Relaxed crystal structures

TaPd6Cu2 (P-31m), relaxed in r2SCAN:
{"group": "P-31m", "cell": {"a": 4.833, "c": 6.461}, "sites": [["Ta", "1a", 0, 0, 0], ["Cu", "2c", "1/3", "2/3", 0], ["Pd", "6k", 0.3314, 0, 0.3178]]}

Pd2Cu (P-3m1), no spin, relaxed in r2SCAN:
{"group": "P-3m1", "cell": {"a": 2.722, "c": 6.503}, "sites": [["Pd", "2d", "1/3", "2/3", 0.3206], ["Cu", "1a", 0, 0, 0]]}

TaPt6Cu2 (P-31m), relaxed in r2SCAN:
{"group": "P-31m", "cell": {"a": 4.847, "c": 6.573}, "sites": [["Ta", "1a", 0, 0, 0], ["Cu", "2c", "1/3", "2/3", 0], ["Pt", "6k", 0.3309, 0, 0.3154]]}

TaPd8Cu6 (P-31m), relaxed in r2SCAN:
{"group": "P-31m", "cell": {"a": 4.701, "c": 10.859}, "sites": [["Ta", "1a", 0, 0, 0], ["Pd", "2c", "1/3", "2/3", 0], ["Cu", "6k", 0.3317, 0, 0.1978], ["Pd", "6k", 0.6664, 0, 0.3913]]}

TaPd10Cu4 (C2/m), relaxed in r2SCAN:
{"group": "C2/m", "cell": {"a": 4.762, "b": 8.14, "c": 11.187, "beta": 99.35}, "sites": [["Ta", "2a", 0, 0, 0], ["Pd", "4g", 0, 0.3288, 0], ["Pd", "4i", 0.3667, 0, 0.1944], ["Cu", "8j", 0.3829, 0.3335, 0.1999], ["Pd", "4i", 0.7959, 0, 0.3931], ["Pd", "8j", 0.7927, 0.3326, 0.3956]]}

CuTaS2 (P-3m1), relaxed in r2SCAN:
{"group": "P-3m1", "cell": {"a": 3.296, "c": 15.04}, "sites": [["Ta", "2c", 0, 0, 0.2944], ["Cu", "2d", "1/3", "2/3", 0.9505], ["S", "2d", "1/3", "2/3", 0.1877], ["S", "2d", "1/3", "2/3", 0.6029]]}

CuTaS2 (P3m1), no spin, relaxed in r2SCAN:
{"group": "P3m1", "cell": {"a": 3.292, "c": 6.987}, "sites": [["Ta", "1a", 0, 0, 0], ["S", "1b", "1/3", "2/3", 0.2247], ["S", "1c", "2/3", "1/3", 0.7573], ["Cu", "1b", "1/3", "2/3", 0.5384]]}

CuTaS2 (P-3m1), relaxed in r2SCAN:
{"group": "P-3m1", "cell": {"a": 3.322, "c": 14.19}, "sites": [["Ta", "2d", "1/3", "2/3", 0.7251], ["Cu", "2d", "1/3", "2/3", 0.9404], ["S", "2d", "1/3", "2/3", 0.1628], ["S", "2d", "1/3", "2/3", 0.3833]]}

TaPd10Cu4 (Immm), relaxed in r2SCAN:
{"group": "Immm", "cell": {"a": 8.167, "b": 13.463, "c": 3.879}, "sites": [["Ta", "2a", 0, 0, 0], ["Pd", "4e", 0.3286, 0, 0], ["Pd", "4g", 0, 0.2033, 0], ["Pd", "4g", 0, 0.398, 0], ["Pd", "8n", 0.3337, 0.3972, 0], ["Cu", "8n", 0.3349, 0.2006, 0]]}

TaPd10Cu4 (I4/m), relaxed in r2SCAN:
{"group": "I4/m", "cell": {"a": 6.279, "c": 10.802}, "sites": [["Ta", "2a", 0, 0, 0], ["Pd", "4e", 0, 0, 0.3376], ["Cu", "8h", 0.4054, 0.7938, 0], ["Pd", "16i", 0.3008, 0.1011, 0.1555]]}

TaPt10Cu4 (I4/m), relaxed in r2SCAN:
{"group": "I4/m", "cell": {"a": 6.165, "c": 11.423}, "sites": [["Ta", "2a", 0, 0, 0], ["Pt", "4e", 0, 0, 0.3353], ["Cu", "8h", 0.4063, 0.7939, 0], ["Pt", "16i", 0.3018, 0.1022, 0.1568]]}

TaPt8Cu3 (C2/m), relaxed in r2SCAN:
{"group": "C2/m", "cell": {"a": 7.847, "b": 7.832, "c": 6.017, "beta": 109.12}, "sites": [["Ta", "2a", 0, 0, 0], ["Cu", "2b", 0, 0.5, 0], ["Cu", "4e", 0.25, 0.25, 0], ["Pt", "4i", 0.3301, 0, 0.3092], ["Pt", "4i", 0.828, 0, 0.3168], ["Pt", "8j", 0.0802, 0.2517, 0.3181]]}
